Relaxed surfaces of La4GaCuAs2F2 (P63/mmc)

Miller indices refer to the conventional cell with roughly a = 4.3 Å, c = 29.6 Å. A slab's termination, or an adsorbate's site, needn't be the most stable one. Unless it was free, the lattice is the bulk crystal's, which may come from another functional.

A (0001) slab with F4La2 beyond the crystal's formula (8 As, 4 Cu, 12 F, 4 Ga and 18 La atoms), relaxed in r2SCAN:
46
Lattice="4.2855 0 0 0 7.4227 0 0 0 48.8716" pbc="T T F"
La 2.143 6.282 7.932
F 0 5.348 8.659
F 2.143 0.85 8.848
F 2.143 5.849 10.231
F 0 2.542 10.469
La 2.143 1.344 11.275
La 0 4.859 11.323
As 0 7.413 12.919
As 2.143 3.708 13.049
La 0 2.451 14.943
La 2.143 6.205 14.888
Cu 2.143 1.232 16.998
Ga 2.143 3.716 16.995
Cu 0 4.946 16.99
Ga 0 7.414 16.992
La 0 2.475 19.071
La 2.143 6.183 19.062
As 2.143 3.712 21.003
As 0 7.422 21.002
La 2.143 1.237 22.667
La 0 4.948 22.669
F 0 2.472 23.711
F 2.143 6.187 23.712
F 2.143 1.235 25.16
F 0 4.95 25.16
La 0 2.474 26.203
La 2.143 6.186 26.204
As 0 0.001 27.87
As 2.143 3.711 27.869
La 2.143 1.239 29.81
La 0 4.948 29.801
Ga 0 0.008 31.879
Cu 0 2.477 31.882
Ga 2.143 3.707 31.877
Cu 2.143 6.19 31.874
La 0 4.972 33.928
La 2.143 1.218 33.983
As 2.143 3.715 35.823
As 0 0.01 35.952
La 0 2.564 37.549
La 2.143 6.078 37.596
F 0 4.88 38.403
F 2.143 1.574 38.641
F 2.143 6.573 40.024
F 0 2.074 40.213
La 2.143 1.141 40.94

A (0001) slab (4 As, 2 Cu, 4 F, 2 Ga and 8 La atoms), relaxed in r2SCAN:
20
Lattice="4.2855 0 0 -2.1428 3.7114 0 0 0 43.8885" pbc="T T F"
F 0 2.474 7.874
La 2.143 1.237 8.834
As 0 0 10.498
La 0 2.474 12.435
Ga 0 0 14.504
Cu 2.143 1.237 14.503
La 0 2.474 16.575
As 0 0 18.509
La 2.143 1.237 20.176
F 0 2.474 21.22
F 2.143 1.237 22.669
La 0 2.474 23.712
As 0 0 25.379
La 2.143 1.237 27.313
Ga 0 0 29.385
Cu 0 2.474 29.386
La 2.143 1.237 31.453
As 0 0 33.391
La 0 2.474 35.054
F 2.143 1.237 36.015

A (0001) slab with CuGaLa2 beyond the crystal's formula (4 As, 3 Cu, 4 F, 3 Ga and 10 La atoms), relaxed in r2SCAN:
24
Lattice="4.2855 0 0 -2.1428 3.7114 0 0 0 49.442" pbc="T T F"
La 2.143 1.237 8.032
Ga 0 0 9.81
Cu 0 2.474 9.813
La 2.143 1.237 11.95
As 0 0 13.841
La 0 2.474 15.514
F 2.143 1.237 16.559
F 0 2.474 18.005
La 2.143 1.237 19.051
As 0 0 20.717
La 0 2.474 22.651
Ga 0 0 24.721
Cu 2.143 1.237 24.721
La 0 2.474 26.791
As 0 0 28.725
La 2.143 1.237 30.391
F 0 2.474 31.437
F 2.143 1.237 32.883
La 0 2.474 33.928
As 0 0 35.601
La 2.143 1.237 37.492
Ga 0 0 39.632
Cu 0 2.474 39.629
La 2.143 1.237 41.41

A (0001) slab with As2CuGaLa4 beyond the crystal's formula (6 As, 3 Cu, 4 F, 3 Ga and 12 La atoms), relaxed in r2SCAN:
28
Lattice="4.2855 0 0 -2.1428 3.7114 0 0 0 56.6521" pbc="T T F"
La 2.143 1.237 7.864
As 0 0 9.467
La 0 2.474 11.341
Ga 0 0 13.453
Cu 2.143 1.237 13.452
La 0 2.474 15.516
As 0 0 17.451
La 2.143 1.237 19.117
F 0 2.474 20.165
F 2.143 1.237 21.614
La 0 2.474 22.652
As 0 0 24.32
La 2.143 1.237 26.255
Ga 0 0 28.326
Cu 0 2.474 28.326
La 2.143 1.237 30.397
As 0 0 32.332
La 0 2.474 34
F 2.143 1.237 35.039
F 0 2.474 36.487
La 2.143 1.237 37.536
As 0 0 39.201
La 0 2.474 41.136
Ga 0 0 43.199
Cu 2.143 1.237 43.201
La 0 2.474 45.311
As 0 0 47.185
La 2.143 1.237 48.788

A (0001) slab with As2CuGaLa4 beyond the crystal's formula (12 As, 6 Cu, 10 F, 6 Ga and 24 La atoms), relaxed in r2SCAN:
58
Lattice="4.2855 0 0 0 7.4227 0 0 0 58.7373" pbc="T T F"
F 2.143 1.187 7.9
La 0 2.347 8.797
La 2.143 6.309 8.872
As 2.143 3.714 10.416
As 0 0 10.571
La 2.143 1.272 12.428
La 0 4.91 12.362
Cu 0 2.477 14.498
Ga 2.143 3.719 14.491
Cu 2.143 6.187 14.482
Ga 0 7.418 14.489
La 2.143 1.239 16.566
La 0 4.952 16.553
As 0 0.001 18.494
As 2.143 3.715 18.494
La 0 2.477 20.159
La 2.143 6.188 20.161
F 2.143 1.243 21.205
F 0 4.948 21.206
F 0 2.478 22.654
F 2.143 6.187 22.654
La 2.143 1.239 23.695
La 0 4.951 23.696
As 0 0.003 25.363
As 2.143 3.714 25.363
La 0 2.477 27.296
La 2.143 6.188 27.296
Ga 0 0.003 29.369
Cu 2.143 1.239 29.369
Ga 2.143 3.714 29.369
Cu 0 4.95 29.369
La 0 2.477 31.441
La 2.143 6.188 31.441
As 0 0.003 33.374
As 2.143 3.714 33.375
La 2.143 1.239 35.043
La 0 4.951 35.041
F 0 2.478 36.083
F 2.143 6.187 36.083
F 2.143 1.243 37.532
F 0 4.948 37.531
La 0 2.477 38.578
La 2.143 6.188 38.576
As 0 0.001 40.243
As 2.143 3.715 40.243
La 2.143 1.239 42.171
La 0 4.952 42.185
Cu 0 2.477 44.239
Ga 2.143 3.719 44.246
Ga 0 7.418 44.248
Cu 2.143 6.187 44.255
La 2.143 1.272 46.309
La 0 4.91 46.375
As 0 0 48.166
As 2.143 3.714 48.322
La 0 2.347 49.94
La 2.143 6.309 49.865
F 2.143 1.187 50.837
